Relaxed structures: amorphous Si57Al24Zr10B9 oxynitride with 16% N

A learned potential made each cell by melting and quenching, and DFT then relaxed it at 0 K.

A cell of the glass, with its volume free (Al9B3N10O53Si21Zr4), relaxed in r2SCAN+rVV10:
100
Lattice="10.813 0 0 0 10.813 0 0 0 10.813" pbc="T T T"
N 1.619 8.816 0.008
Si 2.978 2.549 0.422
O 7.556 6.048 0.447
Si 8.566 7.356 0.379
O 10.143 7.102 0.627
Zr 3.642 8.052 0.644
O 8.064 8.747 0.944
O 6.04 10.522 1.052
O 3.693 3.665 1.319
N 3.653 10.055 1.335
O 1.738 1.953 1.431
O 9.877 2.477 1.352
O 2.584 6.484 1.384
N 5.559 7.878 1.427
Si 8.43 1.734 1.485
O 0.784 4.499 1.485
Zr 1.684 10.435 1.488
Si 6.653 9.134 1.711
Si 0.481 2.966 1.923
Al 6.335 6.279 1.871
B 4.81 10.753 1.893
O 7.207 2.578 2.057
O 8.652 0.375 2.362
Si 1.653 5.599 2.357
O 5.205 5.234 2.572
Si 4.057 4.182 2.829
O 1.611 8.856 2.802
O 7.664 6.549 2.92
N 5.053 0.659 3.064
O 9.873 8.656 3.077
O 0.615 6.492 3.214
O 0.086 0.165 3.294
O 7.163 9.396 3.272
Si 9.441 10.2 3.331
Al 6.206 2.077 3.398
O 0.482 2.902 3.538
N 2.557 4.681 3.517
O 2.305 0.548 3.605
Si 0.507 8.044 3.62
O 4.618 2.974 3.776
B 1.117 0.345 4.191
Al 3.798 1.321 4.217
Si 1.544 3.701 4.518
Si 7.79 6.368 4.495
O 7.108 2.444 4.836
O 9.338 6.022 4.811
Si 7.373 9.318 4.901
O 8.972 10.1 4.934
O 6.92 5.127 5.056
O 2.429 2.548 5.243
O 7.363 7.751 5.247
N 0.647 8.302 5.358
O 0.594 4.531 5.507
O 0.891 0.265 5.562
Si 7.217 3.708 5.82
O 6.482 10.251 5.777
O 3.886 0.579 5.889
Si 9.967 5.142 5.994
B 1.443 7.636 6.222
Al 10.405 9.702 6.283
Al 2.293 1.164 6.378
N 8.851 3.894 6.498
Al 5.156 10.524 6.846
O 6.037 3.597 6.945
O 9.167 8.635 7.014
O 10.312 6.127 7.227
N 2.306 7.214 7.157
O 4.544 8.945 7.253
O 2.253 1.799 7.934
O 10.799 10.467 7.915
Si 3.287 8.392 8.014
Si 9.096 3.298 8.096
O 1.376 4.488 8.109
Si 5.498 4.341 8.298
O 3.95 4.758 8.3
O 5.565 0.505 8.351
O 8.203 1.991 8.351
O 10.632 2.525 8.421
O 2.331 9.674 8.398
O 6.402 5.663 8.531
Al 2.638 5.861 8.493
Si 1.427 2.939 8.633
Si 9.083 8.627 8.579
Al 10.73 5.375 8.715
O 10.661 8.438 9.224
O 8.428 9.922 9.227
N 9.211 4.535 9.254
O 3.571 7.415 9.338
Si 0.984 9.879 9.327
Zr 9.556 0.763 9.379
O 5.868 3.326 9.538
Al 7.777 5.585 9.494
O 8.458 7.344 9.466
O 1.117 6.262 9.702
Zr 5.988 1.399 9.95
O 2.009 3.18 10.11
N 0.475 0.267 10.42
Si 0.583 7.574 10.51
O 4.077 1.527 10.714
O 8.051 1.279 10.794

A cell of the glass, with its volume free (Al9B3N10O53Si21Zr4), relaxed in r2SCAN+rVV10:
100
Lattice="10.7653 0 0 0 10.7653 0 0 0 10.7653" pbc="T T T"
N 10.709 4.895 0.122
Si 2.076 9.217 0.169
Si 1.914 1.414 0.299
Si 3.652 6.62 0.276
Al 8.189 7.63 0.392
Zr 8.673 4.614 0.45
O 5.771 2.173 0.613
O 8.564 2.369 0.721
O 0.588 9.04 0.733
O 2.45 10.713 0.675
O 2.917 7.979 0.829
Si 9.736 1.219 0.938
O 0.48 1.812 0.931
O 2.998 2.472 0.872
O 4.461 5.654 1.298
O 7.732 6.243 1.384
O 9.059 8.56 1.545
O 5.636 9.051 1.479
Si 4.397 2.085 1.579
Al 7.11 2.35 1.771
Zr 0.89 5.085 1.958
Si 10.573 8.43 2.029
O 7.231 4.007 2.152
O 0.296 6.892 2.186
O 9.507 0.636 2.428
O 4.376 0.721 2.389
O 9.84 4.155 2.404
O 6.986 0.755 2.613
O 4.666 3.282 2.628
Si 4.226 4.836 2.669
Al 5.567 10.287 2.67
O 2.674 5.018 2.959
Al 7.282 5.603 2.995
O 0.123 9.082 3.498
Si 8.351 0.576 3.587
B 9.787 4.65 3.69
O 5.452 5.434 3.688
O 7.648 7.24 3.803
O 0.297 4.926 4.14
O 5.825 9.368 4.141
O 8.354 9.845 4.229
N 8.573 4.998 4.357
Si 7.233 8.688 4.419
N 8.225 1.797 4.716
O 1.908 7.506 4.69
O 2.625 0.817 4.903
Si 0.656 8.495 4.937
O 10.69 1.233 5.074
Al 1.097 6.062 5.233
Si 5.194 4.972 5.321
Al 7.987 3.542 5.39
N 3.935 3.873 5.371
Al 8.671 6.545 5.414
Si 1.244 0.58 5.702
N 10.388 7.291 5.776
O 6.538 4.339 5.917
O 7.538 8.019 5.938
O 0.974 9.759 5.935
Si 9.385 1.642 5.993
O 4.894 6.405 6.026
Zr 3.913 1.746 6.102
O 5.843 1.339 6.286
B 2.94 4.215 6.342
O 1.956 5.096 6.345
O 9.249 3.146 6.568
O 1.442 1.555 7.036
O 9.269 0.561 7.212
O 8.737 5.954 7.295
Si 7.338 8.264 7.549
N 4.101 0.149 7.641
N 3.18 3.309 7.556
Si 4.882 6.733 7.628
O 6.667 9.74 7.588
Si 5.798 0.441 7.668
Al 10.062 7.177 7.655
O 4.077 8.125 7.809
N 6.522 6.896 8.137
O 8.88 8.543 8.088
Si 1.763 2.611 8.247
O 4.23 5.414 8.31
B 4.12 4.045 8.441
Si 3.717 9.547 8.565
O 0.973 3.936 8.705
Si 7.723 5.708 8.663
O 0.538 6.583 8.681
N 6.79 1.139 8.872
Zr 8.411 10.651 8.853
O 4.772 3.326 9.322
O 2.265 9.262 9.303
O 1.876 1.592 9.476
N 7.48 4.236 9.459
Al 6.361 2.758 9.638
Si 0.937 5.323 9.605
O 8.641 6.482 9.839
O 4.746 9.774 9.836
O 7.195 8.79 10.224
O 4.956 7.267 10.302
O 9.527 0.247 10.434
O 2.418 5.706 10.407
Si 5.62 8.735 10.687

A cell of the glass, with its volume free (Al8B4N10O51Si21Zr3), relaxed in r2SCAN+rVV10:
97
Lattice="11.0754 0 0 0 11.0754 0 0 0 11.0754" pbc="T T T"
Al 3.25 1.486 0.604
O 2.314 7.356 0.638
O 7.14 8.764 1.077
O 8.386 10.798 1.109
Si 11.032 9.314 1.175
B 8.312 9.457 1.195
O 4.828 8.478 1.263
Zr 3.119 9.412 1.342
O 4.7 1.976 1.421
Si 9.356 6.966 1.365
Zr 10.925 4.043 1.474
N 9.494 8.646 1.478
B 5.925 9.26 1.494
B 0.607 0.971 1.585
O 10.688 1.982 1.556
O 10.901 10.891 1.614
O 1.91 0.995 1.706
O 10.831 6.282 1.858
Al 9.327 0.78 2.101
O 5.818 10.461 2.132
Al 5.895 1.077 2.209
O 8.139 6.235 2.192
Al 1.407 7.045 2.196
O 1.032 8.764 2.273
O 1.574 4.056 2.354
O 7.768 1.735 2.454
O 9.375 4 2.759
Si 8.363 5.109 3.332
O 3.307 9.73 3.34
O 3.917 4.107 3.483
Si 2.431 4.635 3.579
O 7.027 4.076 3.742
N 2.206 6.336 3.706
O 9.899 0.47 3.811
Si 7.455 2.421 3.896
N 5.872 1.769 4.127
Al 5.217 3.545 4.364
O 9.985 8.461 4.542
O 8.946 5.88 4.602
Al 10.562 10.073 4.828
Si 2.861 10.168 4.812
O 8.457 2.264 5.111
O 7.527 7.994 5.122
O 3.81 0.375 5.215
O 1.778 4.421 5.167
Si 9.017 7.39 5.235
N 1.245 10.072 5.196
O 6.203 10.25 5.152
Si 9.826 1.36 5.268
Si 5.411 0.584 5.357
O 11.048 2.353 5.404
Si 2.027 6.16 5.41
O 5.167 3.774 6.03
Si 6.811 9.056 6.088
O 3.29 9.046 6.185
N 9.74 11.068 6.226
O 3.371 6.004 6.347
N 0.984 7.112 6.309
Al 0.782 3.446 6.462
Al 1.463 8.888 6.576
O 5.816 1.063 6.826
O 9.43 7.082 6.785
O 5.639 8.18 6.778
O 10.884 4.794 6.912
O 7.042 5.24 7.072
Si 10.833 6.348 7.208
O 7.76 9.6 7.268
Si 5.775 4.209 7.421
Si 4.304 8.712 7.464
Si 8.901 10.72 7.643
O 1.535 2.749 7.834
B 8.011 5.139 7.936
Si 3.46 5.924 7.981
O 8.075 0.945 8.211
Si 6.534 1.431 8.237
O 6.436 3.045 8.305
O 4.732 5.02 8.34
N 1.351 9.129 8.342
O 3.681 7.528 8.414
O 3.276 0.94 8.514
O 4.617 9.857 8.492
O 9.859 10.125 8.807
N 8.831 4.843 8.863
O 2.18 5.693 8.89
O 10.876 6.625 8.893
Si 1.957 1.766 9.032
O 0.772 0.648 9.342
Si 0.363 10.146 9.28
Si 4.266 0.046 9.452
O 5.726 0.816 9.492
Zr 1.689 7.574 9.684
Si 9.908 5.596 9.823
O 2.378 2.421 10.463
O 10.844 4.581 10.678
N 0.592 9.232 10.725
O 9.184 6.564 10.897
N 3.606 10.823 10.976

A cell of the glass, with its volume free (Al9B3N10O53Si21Zr4), relaxed in r2SCAN+rVV10:
100
Lattice="10.9062 0 0 0 10.9062 0 0 0 10.9062" pbc="T T T"
N 10.326 4.948 0.014
Si 4.087 2.74 0.225
O 6.008 10.861 0.207
O 1.871 6.044 0.35
Al 5.472 4.931 0.52
Zr 1.162 0.966 0.726
Si 6.388 9.403 0.69
O 2.761 2.131 0.927
O 8.14 2.063 0.863
N 5.497 3.081 1.006
O 7.411 4.682 0.991
O 1.265 9.904 1.064
Al 0.556 5.62 1.341
Si 7.072 3.018 1.535
O 7.81 9.326 1.519
O 5.211 8.758 1.67
O 5.445 5.975 1.99
O 0.016 7.563 2.195
Si 1.086 8.922 2.322
O 0.131 1.226 2.351
Si 5.377 7.484 2.602
O 2.411 8.08 2.71
O 0.712 4.739 2.847
Si 7.702 9.078 3.121
N 7.221 3.342 3.177
O 6.918 7.569 3.222
O 9.164 6 3.322
Zr 7.322 5.408 3.432
O 0.486 9.842 3.534
Si 10.02 7.335 3.603
O 6.808 10.221 3.703
Si 10.817 0.479 3.785
O 9.084 8.637 3.808
O 2.509 3.071 3.891
O 4.546 7.437 3.948
Si 2.957 7.296 4.037
O 4.217 0.883 4.11
O 9.23 0.578 4.212
Si 1.621 4.431 4.168
O 2.616 5.738 4.21
Al 5.63 0.056 4.699
Si 3.621 2.243 4.731
Si 6.492 3.107 4.669
O 4.9 3.251 4.758
O 0.069 7.13 4.862
O 0.694 1.202 4.973
O 6.853 1.538 5.202
O 2.444 8.132 5.294
N 6.936 4.626 5.396
Si 8.505 1.176 5.564
N 0.919 4.14 5.748
O 5.248 9.74 5.797
Al 0.138 2.476 6.009
Si 1.095 7.656 6.011
N 9.206 2.579 6.188
O 3.247 2.048 6.324
B 6.089 4.787 6.646
O 8.372 10.849 6.594
O 0.492 8.904 6.793
O 5.024 5.579 6.883
O 1.426 6.472 7.047
O 8.59 6.322 7.127
Zr 8.572 4.25 7.342
Si 1.137 4.889 7.288
Si 4.999 9.424 7.323
O 0.702 1.932 7.648
O 3.39 9.15 7.638
O 6.596 4.025 7.676
O 5.672 8.045 7.855
Si 8.634 10.436 8.145
Zr 2.802 2.325 8.182
O 8.18 8.881 8.214
O 5.409 10.742 8.176
N 10.629 4.664 8.283
Al 4.958 6.566 8.301
N 2.348 4.295 8.418
Si 8.731 7.341 8.388
Si 0.217 8.923 8.391
N 10.34 10.427 8.547
O 10.283 7.613 8.78
Si 0.289 0.926 8.871
O 8.053 0.649 9.134
O 3.416 6.986 9.155
Si 3.057 8.663 9.15
O 8.421 3.539 9.424
O 1.48 8.799 9.361
O 1.797 0.819 9.499
B 10.648 4.8 9.619
O 4.245 1.818 9.735
N 8.048 6.53 9.728
Al 4.891 0.073 9.793
Al 2.692 5.46 9.885
O 5.703 6.083 10.01
Al 8.654 1.921 10.132
B 6.788 7.027 10.09
O 10.465 1.617 10.203
O 3.837 9.61 10.173
O 6.511 8.294 10.441
Al 8.517 4.948 10.527
O 3.876 4.353 10.666

A cell of the glass, with its volume free (Al9B3N10O53Si21Zr4), relaxed in r2SCAN+rVV10:
100
Lattice="11.3431 0 0 0 11.3431 0 0 0 11.3431" pbc="T T T"
Al 4.591 9.344 0.046
Si 9.566 4.17 0.113
O 4.1 11.039 0.132
O 3.614 5.84 0.206
O 1.535 10.175 0.22
O 4.017 3.201 0.496
Si 4.72 4.662 0.463
O 9.907 9.296 0.622
N 10.358 2.832 0.674
O 6.187 9.209 0.695
O 0.861 7.734 1.137
O 3.425 8.518 1.066
O 8.748 4.985 1.277
Si 1.922 8.975 1.33
O 9.852 0.385 1.647
O 5.565 4.862 1.808
Si 9.609 10.148 2.01
Si 6.616 9.175 2.228
Al 9.85 2.073 2.256
B 8.282 4.398 2.413
O 8.103 9.804 2.44
O 8.343 3.044 2.679
O 6.465 7.696 2.833
O 1.763 9.683 2.781
Al 6.066 6.091 3.037
O 10.553 9.659 3.217
O 5.702 10.131 3.205
O 7.529 5.091 3.334
O 11.08 2.28 3.45
O 6.409 1.376 3.627
Zr 6.25 3.345 3.83
Si 0.66 9.889 3.949
Si 5.795 0.004 4.209
O 5.123 5.307 4.315
O 0.676 0.055 4.565
O 4.312 0.325 4.786
Si 11.16 1.421 4.805
O 4.451 2.997 4.897
O 9.587 0.947 5.018
O 0.935 8.805 5.091
O 7.258 3.435 5.518
O 6.622 11.019 5.636
Si 4.032 1.622 5.682
Zr 3.864 5.044 5.895
O 9.431 5.055 5.925
O 2.916 6.693 5.893
O 2.503 1.599 6.098
N 0.273 2.384 6.167
B 1.672 2.689 6.206
O 7.005 6.125 6.2
O 2.269 3.933 6.337
Si 7.898 4.734 6.27
Al 1.711 7.919 6.31
Zr 8.403 0.713 6.47
O 4.97 1.68 7.038
Al 5.892 10.077 7.027
Al 10.222 5.982 7.193
O 0.255 7.127 7.298
N 7.075 8.734 7.334
O 4.229 10.023 7.276
O 9.229 10.447 7.267
Si 7.372 7.103 7.5
Al 10.72 2.857 7.675
N 9.039 2.128 7.849
O 5.059 4.224 7.831
O 7.706 4.401 7.876
O 8.928 6.91 7.888
N 2.061 8.658 7.981
O 10.921 4.633 8.082
Si 8.121 9.724 8.212
Si 5.043 2.626 8.347
N 6.952 11.057 8.377
Si 3.344 9.609 8.583
O 6.354 6.566 8.662
Si 0.906 7.748 8.724
Si 8.09 3.142 8.797
B 6.782 0.901 8.887
O 3.802 6.04 8.948
Si 5.305 5.453 9.011
N 6.581 2.229 9.076
O 2.638 10.928 9.264
O 3.886 2.3 9.369
O 11.334 2.64 9.375
Al 0.44 4.457 9.621
O 8.654 9.247 9.644
O 4.277 8.914 9.709
N 1.319 6.498 9.804
O 11.058 8.315 9.864
O 10.529 11.056 10.037
O 8.605 3.77 10.197
N 2.128 4.117 10.164
Si 2.752 5.685 10.157
O 5.63 4.713 10.413
Si 10.051 9.582 10.387
Si 2.95 2.735 10.665
Zr 11.27 1.356 10.925
O 10.661 5.323 10.902
Si 2.635 11.226 10.876
N 1.977 1.44 11.122
Al 0.153 6.95 11.155

A cell of the glass, with its volume free (Al9B3N10O51Si21Zr3), relaxed in r2SCAN+rVV10:
97
Lattice="10.6734 0 0 0 10.6734 0 0 0 10.6734" pbc="T T T"
Al 5.817 0.713 0.117
O 6.759 9.88 0.058
O 1.627 6.139 0.352
N 6.601 6.326 0.426
Si 8.202 9.402 0.509
Si 9.785 1.24 0.841
N 2.551 3.228 0.824
Si 4.227 3.395 1.006
O 8.692 2.404 1.055
O 4.643 4.961 1.164
N 1.733 9.011 1.202
Al 3.079 10.172 1.271
B 5.729 5.713 1.404
O 9.004 10.542 1.358
O 0.545 1.497 1.545
Si 7.656 6.665 1.721
O 9.026 5.874 1.826
O 8.017 8.314 1.805
O 6.365 1.118 1.885
Si 1.434 2.797 2.022
O 0.458 4.024 2.325
Al 7.779 2.153 2.51
O 4.572 2.778 2.488
O 3.987 0.142 2.571
N 6.349 6.01 2.718
Si 1.094 8.548 2.711
Al 10.425 5.495 2.757
Si 5.066 1.314 2.94
O 0.743 6.943 2.964
O 10.48 9.384 3.151
O 2.173 2.259 3.364
Al 8.781 9.114 3.357
O 8.98 1.551 3.598
O 7.094 3.436 3.58
O 2.312 8.592 3.831
Si 6.558 4.951 4.001
O 7.486 9.944 4.109
O 8.693 7.597 4.181
N 5.684 1.253 4.507
O 2.944 5.744 4.647
B 8.774 6.38 4.617
N 10.032 5.524 4.66
Si 1.925 2.202 4.949
O 5.294 4.284 4.937
O 4.979 9.369 4.938
Si 6.249 10.363 4.996
Si 9.578 1.67 5.061
O 0.327 2.475 5.146
N 7.696 5.509 5.127
Zr 1.271 6.773 5.143
Zr 3.084 9.607 5.335
Al 6.423 2.691 5.389
O 2.306 0.738 5.506
Si 3.738 4.677 5.546
O 9.719 0.189 5.692
O 2.899 3.294 5.665
Si 9.011 4.544 5.721
O 0.655 8.655 5.822
N 8.472 2.8 5.94
Si 10.239 9.596 6.578
O 6.576 10.598 6.607
O 3.094 8.185 6.735
O 1.09 5.761 6.796
O 4.108 5.308 6.964
O 5.791 2.418 7.1
O 9.025 8.722 7.123
N 9.454 4.646 7.353
Si 5.664 0.832 7.568
O 4.144 0.232 7.741
Si 9.092 3.006 7.69
O 10.452 2.121 7.767
O 0.313 10.232 7.883
Si 0.141 5.398 8.064
B 2.812 8.111 8.052
Si 3.855 5.765 8.481
O 2.551 6.827 8.59
O 7.604 6.883 8.646
Al 8.972 7.85 8.6
Si 0.392 0.95 8.686
O 8.066 2.689 8.825
O 10.475 6.875 8.786
O 6.223 4.633 8.948
Al 6.344 2.944 9.048
O 4.986 6.81 8.986
N 2.591 9.09 9.041
Si 3.154 10.66 9.038
O 1.977 1.113 9.065
O 6.172 1.054 9.075
O 0.679 4.39 9.176
O 3.447 4.54 9.389
Si 6.431 6.152 9.396
O 10.141 0.877 9.986
O 9.217 8.699 10.138
Zr 1.254 7.778 10.181
Al 1.974 4.535 10.327
O 3.988 0.123 10.525
O 5.301 2.61 10.646
